Relaxed surfaces of Ba3Zr2O7 (I4/mmm)

Miller indices refer to the conventional cell with roughly a = 4.2 Å, c = 21.8 Å. A slab's termination, or an adsorbate's site, needn't be the most stable one. Unless it was free, the lattice is the bulk crystal's, which may come from another functional.

A (101) slab (18 Ba, 42 O and 12 Zr atoms), relaxed in r2SCAN:
72
Lattice="8.407 0 0 -2.1018 11.1267 0 0 0 28.1836" pbc="T T F"
Ba -0.005 0.128 8.179
O 1.943 2.344 8.379
O 6.46 2.335 8.381
Ba 4.209 3.898 8.758
Ba -0.006 4.004 8.873
O 6.303 8.741 9.173
O -0.026 6.548 9.513
O 4.225 6.504 9.464
O 2.106 8.639 9.619
Zr 0.004 8.547 9.678
Zr 4.204 8.518 9.666
O -0.136 10.716 9.807
O 4.334 10.701 9.813
Zr 2.132 1.665 10.259
Zr 6.27 1.654 10.262
O -0.002 1.654 10.416
O 4.202 1.73 10.417
O 2.099 3.726 10.867
O 6.303 3.719 10.872
Ba 2.11 6.289 11.297
Ba 6.301 6.275 11.307
O -0.111 8.409 11.628
O 4.318 8.371 11.615
Ba 2.104 10.345 11.99
Ba 6.304 10.374 12.062
O 2.095 1.203 12.416
O 6.309 1.196 12.414
Ba 0.002 3.18 12.759
Ba 4.199 3.198 12.769
O 0.008 5.826 13.277
O 4.195 5.824 13.296
O 2.103 7.915 13.621
Zr -0.009 7.853 13.747
O 6.305 7.876 13.712
Zr 4.214 7.851 13.75
O 0 9.936 14.092
O 4.204 9.936 14.092
Zr 2.11 0.892 14.437
Zr 6.295 0.894 14.434
O 4.203 0.869 14.472
O -0.002 0.83 14.563
O 2.093 2.919 14.906
O 6.314 2.921 14.887
Ba 6.309 5.547 15.414
Ba 2.1 5.564 15.425
O 0.007 7.541 15.767
O 4.2 7.548 15.77
Ba 2.103 9.497 16.122
Ba 6.303 9.526 16.193
O 2.213 0.336 16.555
O 6.191 0.374 16.568
Ba -0.008 2.456 16.887
Ba 4.208 2.47 16.876
O 0.002 5.019 17.316
O 4.206 5.026 17.311
O 6.307 7.015 17.767
O 2.104 7.091 17.768
Zr -0.031 7.08 17.924
Zr 4.238 7.091 17.922
O 0.136 9.155 18.377
O 4.073 9.17 18.37
Zr 2.097 0.197 18.505
Zr 6.305 0.226 18.517
O -0.004 0.106 18.564
O 2.128 2.197 18.671
O 6.283 2.241 18.719
O 4.205 0.003 19.01
Ba 2.108 4.741 19.311
Ba 6.3 4.847 19.425
O 0.158 6.401 19.805
O 4.049 6.41 19.803
Ba 2.107 8.616 20.005

A (110) slab (12 Ba, 28 O and 8 Zr atoms), relaxed in r2SCAN:
48
Lattice="5.9447 0 0 -2.9723 10.9264 0 0 0 27.6894" pbc="T T F"
O 1.141 2.179 8.334
O 1.832 8.748 8.334
Ba 0 0 9.299
O 2.972 0 9.278
Zr 2.725 2.097 9.446
Ba -0.095 4.133 9.423
Ba 3.067 6.793 9.423
Zr 0.248 8.829 9.446
O 3.139 4.115 9.52
O -0.167 6.812 9.52
O 4.657 1.993 10.667
O -1.685 8.933 10.667
O 1.677 2.048 11.122
O 1.295 8.878 11.122
Zr -0.076 2.109 12.34
O 0 4.204 12.258
O 2.972 6.722 12.258
Zr 3.048 8.817 12.34
Ba 2.972 0 12.406
Ba 2.946 4.076 12.363
Ba 0.026 6.85 12.363
O 0 0 12.458
O 4.313 2.154 13.705
O -1.34 8.773 13.705
O 1.34 2.154 13.984
O 1.632 8.773 13.984
O 2.972 0 15.231
Ba 0 0 15.283
Zr 2.897 2.109 15.349
Ba -0.026 4.076 15.327
Ba 2.999 6.85 15.327
Zr 0.076 8.817 15.349
O 2.973 4.204 15.431
O 0 6.722 15.431
O 4.65 2.048 16.567
O -1.677 8.878 16.567
O 1.685 1.993 17.023
O 1.288 8.933 17.023
Zr -0.248 2.097 18.244
O 0.167 4.115 18.17
O 2.806 6.812 18.17
Zr 3.22 8.829 18.244
Ba 2.877 4.133 18.266
Ba 0.095 6.793 18.266
O 0 0 18.411
Ba 2.972 0 18.39
O 4.113 2.179 19.355
O -1.141 8.748 19.355

A (314) slab (24 Ba, 56 O and 16 Zr atoms), relaxed in r2SCAN:
96
Lattice="11.3235 0 0 1.5604 13.2008 0 0 0 26.8358" pbc="T T F"
O 7.956 0.057 7.405
Zr 10.302 11.957 8.532
Ba 4.693 8.648 8.836
Ba 7.129 1.898 8.925
O 2.541 6.837 8.939
O 9.459 10.161 8.929
O 12.259 12.03 8.877
O 1.803 0.442 9.149
O 9.147 3.395 9.125
Ba 11.357 5.314 9.12
Zr 2.928 11.801 9.532
O 7.133 8.541 9.643
O 4.827 11.048 9.615
Zr 9.149 8.304 9.829
Ba 10.814 1.562 10.103
O 1.653 3.438 10.09
Ba 3.849 4.966 10.096
O 8.956 6.27 10.084
O 11.231 7.897 10.08
O 2.424 9.723 10.079
O 9.688 12.878 10.186
O 6.441 4.349 10.456
Ba 7.263 11.143 10.519
Zr 1.935 7.808 10.57
Zr 8.465 4.36 10.781
Ba 3.124 1.181 11.115
O 4.05 7.552 11.261
O 10.55 4.184 11.53
O 1.57 5.925 11.532
O 2.646 12.266 11.461
O 8.191 2.347 11.593
Ba 11.391 10.658 11.605
O 5.719 0.618 11.715
O 9.072 8.902 11.704
Ba 6.575 7.192 11.869
Zr 1.249 3.93 12.035
Zr 7.754 0.443 12.196
O 3.316 3.679 12.478
Ba 3.889 10.075 12.504
O 9.831 0.072 12.599
O 0.89 1.876 12.553
O 1.53 8.6 12.676
O 8.119 5.115 12.792
O 8.948 11.617 12.816
Ba 10.561 6.725 12.881
O 6.513 9.885 12.879
Ba 5.924 3.285 13.034
Zr 2.079 13.123 13.276
Zr 8.464 9.724 13.56
Ba 3.059 6.361 13.801
Ba 9.745 2.921 13.955
O 0.864 4.532 14.043
O 1.595 11.23 14.02
O 4.03 12.962 13.957
O 7.453 1.046 14.16
O 10.475 9.574 14.237
O 8.093 7.77 14.283
Ba 6.654 12.772 14.332
O 5.667 5.967 14.358
Zr 1.229 9.203 14.64
Zr 7.734 5.716 14.801
Ba 2.408 2.455 14.966
O 11.234 0.745 15.132
O 3.263 9.029 15.121
O 12.115 7.3 15.243
Ba 10.476 12.189 15.231
O 7.413 3.721 15.304
O 9.757 5.463 15.305
O 7.897 10.581 15.375
O 4.933 2.095 15.575
Ba 5.858 8.466 15.721
Zr 11.841 5.286 16.054
Zr 7.048 1.839 16.266
Ba 3.28 11.704 16.316
O 2.542 5.297 16.38
O 12.179 9.969 16.649
Ba 5.134 4.68 16.74
O 7.33 6.208 16.746
Ba 9.493 8.084 16.732
O 9.075 1.749 16.756
O 11.351 3.376 16.751
O 8.119 13.124 16.757
Zr 11.157 1.342 17.007
O 1.849 1.106 17.193
O 5.717 11.799 17.221
Zr 7.615 11.046 17.304
Ba 8.949 4.333 17.716
O 11.159 6.251 17.711
O 7.179 9.204 17.687
O 6.442 2.809 17.897
Ba 1.854 7.749 17.91
O 12.408 12.686 17.907
Ba 4.29 0.998 18
O 9.608 10.817 17.958
Zr 11.565 10.89 18.304
O 12.35 9.589 19.43
